Relaxed structures from a DFT study of one Pb atom on free-standing graphene with a 21.8° tilt boundary of pentagons and heptagons

They can include metastable forms and reference structures, such as a clean host or a free molecule. Learned potentials proposed many of the starting structures, and made any amorphous part.

A slab (C96Pb), relaxed in r2SCAN+rVV10:
97
Lattice="13.051 0 0 0 19.346 0 0 0 14" pbc="T T F"
C 2.325 8.571 5.535
C 8.851 8.569 5.535
C 0.972 8.957 5.545
C 7.497 8.957 5.54
C 3.177 9.674 5.524
C 4.564 9.674 5.55
C 9.703 9.674 5.529
C 0.972 10.391 5.544
C 7.497 10.392 5.538
C 2.325 10.778 5.533
C 8.851 10.779 5.532
C 6.066 5.515 5.635
C 4.682 5.81 5.628
C 11.208 5.808 5.649
C 1.853 6.266 5.62
C 8.377 6.263 5.616
C 0.458 6.593 5.618
C 6.984 6.591 5.605
C 4.224 7.157 5.591
C 10.75 7.155 5.602
C 2.81 7.301 5.579
C 9.335 7.299 5.582
C 6.51 7.964 5.572
C 13.036 7.964 5.583
C 5.119 8.29 5.571
C 11.644 8.289 5.582
C 11.089 9.674 5.558
C 5.119 11.059 5.567
C 11.644 11.06 5.577
C 6.51 11.385 5.567
C 13.036 11.385 5.577
C 2.81 12.048 5.572
C 9.335 12.05 5.573
C 4.224 12.192 5.584
C 10.75 12.194 5.593
C 0.458 12.756 5.609
C 6.984 12.758 5.595
C 1.853 13.083 5.611
C 8.378 13.086 5.605
C 4.682 13.539 5.617
C 11.208 13.541 5.637
C 6.066 13.834 5.624
C 12.592 13.832 5.647
C 3.746 14.608 5.65
C 6.08 1.712 5.737
C 3.26 2.381 5.735
C 1.849 2.526 5.74
C 5.609 3.085 5.703
C 4.217 3.414 5.698
C 1.389 3.871 5.708
C 7.912 3.867 5.696
C 0.006 4.164 5.711
C 6.528 4.161 5.674
C 3.746 4.74 5.661
C 10.271 4.735 5.689
C 2.326 4.943 5.664
C 8.849 4.937 5.669
C 12.592 5.516 5.66
C 2.326 14.406 5.652
C 8.849 14.411 5.655
C 10.271 14.614 5.675
C 0.006 15.184 5.698
C 6.528 15.188 5.662
C 1.389 15.478 5.696
C 7.912 15.482 5.683
C 4.217 15.935 5.688
C 5.609 16.264 5.694
C 1.849 16.823 5.732
C 8.369 16.83 5.749
C 3.26 16.968 5.728
C 6.08 17.637 5.731
C 1.507 0.001 5.795
C 2.89 0.001 5.783
C 8.022 0.001 5.813
C 5.093 0.723 5.758
C 3.744 1.108 5.767
C 0.954 1.392 5.786
C 7.474 1.383 5.766
C 12.623 1.726 5.846
C 9.779 2.38 5.823
C 8.369 2.519 5.759
C 12.141 3.086 5.779
C 10.74 3.412 5.765
C 10.74 15.937 5.752
C 12.141 16.262 5.767
C 9.779 16.968 5.812
C 12.623 17.622 5.839
C 0.954 17.957 5.781
C 7.474 17.966 5.761
C 3.744 18.241 5.765
C 5.093 18.626 5.757
C 9.411 0.001 5.918
C 10.258 1.108 5.948
C 10.258 18.24 5.943
C 11.626 0.726 5.986
C 11.626 18.622 5.982
Pb 11.601 19.339 8.476

A slab (C96Pb), relaxed in r2SCAN+rVV10:
97
Lattice="13.051 0 0 0 19.346 0 0 0 14" pbc="T T F"
C 2.799 7.295 5.546
C 6.498 7.96 5.547
C 13.025 7.96 5.546
C 5.106 8.285 5.542
C 11.631 8.287 5.547
C 2.313 8.566 5.501
C 8.839 8.566 5.512
C 0.96 8.952 5.508
C 7.485 8.953 5.515
C 3.165 9.671 5.489
C 4.551 9.671 5.516
C 9.69 9.671 5.501
C 11.078 9.671 5.524
C 0.96 10.39 5.502
C 7.485 10.389 5.509
C 2.313 10.776 5.491
C 8.839 10.776 5.502
C 5.106 11.057 5.531
C 11.631 11.055 5.537
C 6.499 11.382 5.534
C 13.025 11.382 5.533
C 2.799 12.047 5.527
C 9.324 12.046 5.538
C 4.213 12.191 5.544
C 2.316 4.936 5.644
C 8.839 4.937 5.647
C 6.056 5.511 5.626
C 12.581 5.512 5.625
C 4.672 5.804 5.611
C 11.197 5.805 5.615
C 1.842 6.26 5.588
C 8.367 6.26 5.596
C 0.448 6.588 5.583
C 6.972 6.587 5.586
C 4.213 7.151 5.563
C 10.738 7.153 5.571
C 9.324 7.296 5.556
C 10.738 12.189 5.553
C 0.448 12.754 5.562
C 6.973 12.755 5.565
C 1.842 13.082 5.565
C 8.367 13.082 5.572
C 4.672 13.539 5.587
C 11.197 13.537 5.591
C 6.056 13.831 5.602
C 12.581 13.831 5.601
C 2.316 14.406 5.619
C 8.839 14.406 5.621
C 3.736 14.609 5.628
C 10.261 14.607 5.628
C 8.362 2.517 5.736
C 5.604 3.08 5.742
C 12.125 3.084 5.717
C 4.208 3.408 5.729
C 10.732 3.41 5.706
C 1.379 3.866 5.691
C 7.903 3.865 5.689
C 6.52 4.157 5.682
C 13.045 4.159 5.676
C 3.736 4.733 5.653
C 10.261 4.735 5.653
C 6.52 15.186 5.658
C 13.045 15.183 5.651
C 1.379 15.477 5.667
C 7.903 15.478 5.666
C 4.208 15.935 5.706
C 10.732 15.932 5.683
C 5.604 16.262 5.721
C 12.125 16.258 5.696
C 8.362 16.825 5.718
C 9.776 16.968 5.732
C 11.614 0.717 5.8
C 10.261 1.103 5.801
C 0.938 1.393 5.809
C 7.468 1.384 5.771
C 6.077 1.71 5.8
C 12.595 1.714 5.765
C 3.253 2.377 5.814
C 9.776 2.374 5.751
C 1.839 2.522 5.769
C 1.839 16.82 5.75
C 3.254 16.965 5.796
C 6.077 17.631 5.787
C 12.595 17.628 5.752
C 0.938 17.949 5.798
C 7.468 17.958 5.76
C 10.261 18.239 5.792
C 11.614 18.625 5.794
C 8.023 19.344 5.788
C 9.408 19.344 5.806
C 5.09 0.716 5.895
C 3.742 18.232 5.943
C 5.09 18.626 5.889
C 1.482 19.344 5.889
C 3.742 1.109 5.952
C 2.887 19.343 6.007
Pb 1.926 19.327 8.511

A slab (C96Pb, net moment 1 μB), relaxed in r2SCAN+rVV10:
97
Lattice="13.051 0 0 0 19.346 0 0 0 14" pbc="T T F"
C 0.456 6.601 5.648
C 4.221 7.166 5.641
C 10.746 7.166 5.637
C 2.807 7.308 5.622
C 9.331 7.308 5.624
C 6.508 7.973 5.63
C 13.034 7.974 5.621
C 5.113 8.299 5.63
C 11.638 8.299 5.622
C 2.322 8.579 5.587
C 8.847 8.579 5.589
C 0.967 8.965 5.594
C 7.493 8.965 5.601
C 3.173 9.682 5.589
C 4.559 9.682 5.618
C 9.698 9.683 5.587
C 11.084 9.683 5.61
C 0.969 10.402 5.602
C 7.494 10.403 5.61
C 2.319 10.787 5.601
C 8.845 10.789 5.602
C 5.115 11.068 5.648
C 11.64 11.07 5.637
C 13.032 11.394 5.639
C 1.387 3.882 5.744
C 0.003 4.174 5.733
C 6.527 4.17 5.739
C 3.745 4.75 5.711
C 10.269 4.748 5.718
C 8.847 4.947 5.711
C 2.322 4.95 5.701
C 6.064 5.523 5.69
C 12.589 5.525 5.683
C 4.68 5.817 5.678
C 11.204 5.817 5.675
C 1.85 6.274 5.654
C 8.375 6.273 5.66
C 6.982 6.6 5.657
C 6.505 11.394 5.65
C 2.807 12.057 5.653
C 9.331 12.06 5.65
C 4.22 12.202 5.674
C 10.745 12.203 5.663
C 0.456 12.765 5.681
C 6.981 12.767 5.692
C 1.85 13.092 5.695
C 8.374 13.095 5.698
C 4.681 13.548 5.728
C 11.205 13.55 5.713
C 6.063 13.843 5.738
C 12.588 13.841 5.723
C 6.081 1.722 5.84
C 3.26 2.392 5.82
C 1.847 2.535 5.804
C 8.372 2.529 5.828
C 5.61 3.095 5.782
C 12.136 3.097 5.795
C 4.216 3.424 5.768
C 10.74 3.422 5.789
C 7.913 3.877 5.756
C 2.326 14.415 5.76
C 8.846 14.42 5.759
C 3.743 14.619 5.774
C 10.266 14.622 5.767
C 0.002 15.192 5.781
C 6.528 15.197 5.792
C 1.389 15.488 5.806
C 7.91 15.492 5.807
C 4.217 15.944 5.836
C 5.61 16.273 5.841
C 1.51 0.029 5.917
C 2.894 0.018 5.926
C 8.025 0.014 5.934
C 5.097 0.735 5.889
C 3.745 1.121 5.887
C 0.955 1.405 5.856
C 7.479 1.393 5.863
C 12.609 1.733 5.872
C 9.785 2.391 5.863
C 10.734 15.945 5.851
C 12.131 16.261 5.854
C 1.856 16.826 5.883
C 8.368 16.84 5.882
C 3.262 16.977 5.893
C 9.777 16.982 5.944
C 6.082 17.646 5.884
C 12.612 17.633 5.93
C 0.956 17.971 5.945
C 7.473 17.977 5.901
C 3.747 18.254 5.938
C 5.092 18.636 5.918
C 9.417 0.014 6.023
C 11.623 0.747 5.992
C 10.27 1.119 5.976
C 10.255 18.252 6.079
C 11.622 18.645 6.095
Pb 12.659 18.219 8.413

A slab (C96), relaxed in r2SCAN+rVV10:
96
Lattice="13.051 0 0 0 19.346 0 0 0 14" pbc="T T F"
C 1.851 6.263 6.939
C 8.376 6.263 6.939
C 0.457 6.591 6.934
C 6.982 6.591 6.932
C 4.222 7.156 6.92
C 10.748 7.156 6.921
C 2.808 7.299 6.906
C 9.333 7.299 6.906
C 6.508 7.964 6.903
C 13.034 7.964 6.905
C 5.115 8.289 6.903
C 11.64 8.289 6.904
C 2.322 8.569 6.87
C 8.848 8.569 6.869
C 0.969 8.956 6.876
C 7.494 8.956 6.874
C 3.174 9.674 6.863
C 4.561 9.674 6.885
C 9.699 9.674 6.863
C 11.086 9.674 6.885
C 0.969 10.393 6.875
C 7.494 10.392 6.874
C 2.322 10.779 6.869
C 8.848 10.779 6.868
C 5.115 11.059 6.901
C 11.64 11.059 6.902
C 6.508 11.385 6.901
C 13.034 11.385 6.902
C 2.808 12.05 6.903
C 9.333 12.05 6.903
C 4.222 12.193 6.916
C 10.748 12.193 6.917
C 0.457 12.758 6.931
C 6.982 12.758 6.928
C 1.851 13.085 6.935
C 8.376 13.085 6.934
C 4.681 13.541 6.949
C 1.847 2.519 7.046
C 5.612 3.085 7.026
C 12.137 3.085 7.046
C 4.218 3.412 7.021
C 10.744 3.412 7.04
C 1.387 3.868 7.012
C 7.913 3.868 7.011
C 0.004 4.16 7.007
C 6.529 4.16 6.998
C 3.745 4.737 6.983
C 10.271 4.736 6.99
C 2.323 4.939 6.979
C 8.849 4.939 6.982
C 6.065 5.515 6.962
C 12.59 5.515 6.967
C 4.681 5.808 6.954
C 11.207 5.808 6.958
C 11.207 13.541 6.953
C 6.065 13.834 6.957
C 12.59 13.834 6.963
C 2.323 14.41 6.975
C 8.849 14.41 6.976
C 3.745 14.612 6.978
C 10.271 14.612 6.985
C 0.004 15.188 7.003
C 6.529 15.188 6.993
C 1.387 15.481 7.008
C 7.913 15.481 7.006
C 4.218 15.937 7.017
C 10.744 15.937 7.035
C 5.612 16.264 7.022
C 12.137 16.264 7.042
C 1.847 16.829 7.043
C 1.508 0.001 7.084
C 2.895 0.001 7.096
C 8.034 0.001 7.095
C 9.42 0.001 7.138
C 5.1 0.719 7.081
C 11.626 0.719 7.124
C 3.746 1.106 7.088
C 10.272 1.106 7.133
C 0.954 1.386 7.07
C 7.479 1.386 7.066
C 6.086 1.712 7.056
C 12.611 1.712 7.081
C 3.261 2.376 7.054
C 9.787 2.376 7.08
C 8.372 2.52 7.054
C 8.372 16.829 7.05
C 3.261 16.972 7.051
C 9.787 16.973 7.077
C 6.086 17.637 7.053
C 12.611 17.637 7.079
C 0.954 17.963 7.068
C 7.479 17.962 7.064
C 3.746 18.243 7.087
C 10.272 18.242 7.132
C 5.1 18.63 7.08
C 11.626 18.629 7.124
